Relaxed structures: GaAs0.125P0.875/In0.125Ga0.875P on GaAs(001)

Each layer is strained to the substrate's lattice, and an alloy is one quasirandom cell.

A superlattice of the two layers (As4Ga44In4P44), relaxed in r2SCAN:
96
Lattice="7.9917 0 0 0 7.9917 0 0 0 31.9021" pbc="T T T"
Ga 7.97 7.958 0.628
Ga 0.018 4.025 0.673
Ga 3.982 4.011 0.734
Ga 4.023 7.969 0.662
P 1.981 4.025 2.029
P 6.014 4.005 1.992
As 1.987 7.958 2.017
P 6.009 7.979 1.977
Ga 1.946 2.039 3.323
Ga 6.045 1.997 3.281
Ga 6.002 5.992 3.324
Ga 1.991 5.949 3.399
As 4.005 2.003 4.645
P 7.982 2.003 4.659
P 4.011 5.986 4.663
P 7.976 5.987 4.672
Ga 4.006 4.035 6.008
Ga 7.981 3.996 5.98
Ga 3.998 7.949 5.997
Ga 7.989 7.99 5.967
P 1.992 4.002 7.295
P 6 4.001 7.298
P 1.99 7.985 7.287
P 6.001 7.986 7.29
Ga 1.996 1.994 8.596
Ga 5.995 2 8.585
Ga 1.989 5.998 8.607
Ga 6.002 5.992 8.598
P 4.004 1.995 9.891
P 7.981 2.001 9.903
P 4.003 5.998 9.899
P 7.983 5.992 9.912
Ga 4.042 0.005 11.207
Ga 4 3.992 11.193
Ga 7.985 3.999 11.22
Ga 7.944 7.99 11.203
P 2.012 3.994 12.501
P 5.977 4 12.517
As 1.993 0.007 12.553
P 5.997 0 12.565
Ga 6.015 2.026 13.847
Ga 1.974 2.069 13.877
Ga 2.011 5.929 13.863
Ga 5.975 5.971 13.865
P 0.01 5.892 15.119
P 7.984 2.111 15.169
P 3.977 5.981 15.206
As 4.001 2.008 15.259
In 0.024 7.975 16.534
Ga 0.008 4.029 16.555
Ga 3.988 4.063 16.603
Ga 3.972 7.923 16.586
P 1.989 4.011 17.928
P 6.005 4.108 17.859
P 5.909 7.882 17.911
P 2.08 7.984 18.002
Ga 2.014 2.014 19.276
In 5.979 2.011 19.261
Ga 2.003 5.984 19.291
Ga 5.988 5.985 19.289
P 0 5.997 20.605
P 3.995 5.982 20.611
P 0.092 1.996 20.656
P 3.904 2.006 20.679
Ga 0.017 4.005 21.937
Ga 3.981 4.008 21.934
Ga 0.016 7.983 21.943
Ga 3.979 7.978 21.942
P 5.993 0.003 23.245
P 2.012 4.007 23.244
P 5.98 3.993 23.22
P 1.998 7.982 23.269
Ga 2.011 5.981 24.547
Ga 5.978 5.979 24.545
Ga 2.013 2.014 24.555
Ga 5.979 2.014 24.553
P 0.001 2.087 25.828
P 0.011 5.905 25.801
P 3.995 1.994 25.901
P 3.979 5.996 25.875
Ga 0.022 4.012 27.197
Ga 3.979 4.01 27.199
In 0.02 7.977 27.226
Ga 3.98 7.976 27.218
P 5.994 4.086 28.461
P 2.005 3.992 28.562
P 5.892 7.896 28.576
P 2.101 0.003 28.657
Ga 2.024 2.018 29.938
In 5.977 2.031 29.916
Ga 2.025 5.972 29.919
Ga 5.968 5.955 29.899
P 7.986 5.979 31.193
P 0.092 2.007 31.303
P 4.005 5.958 31.26
P 3.912 2.023 31.351
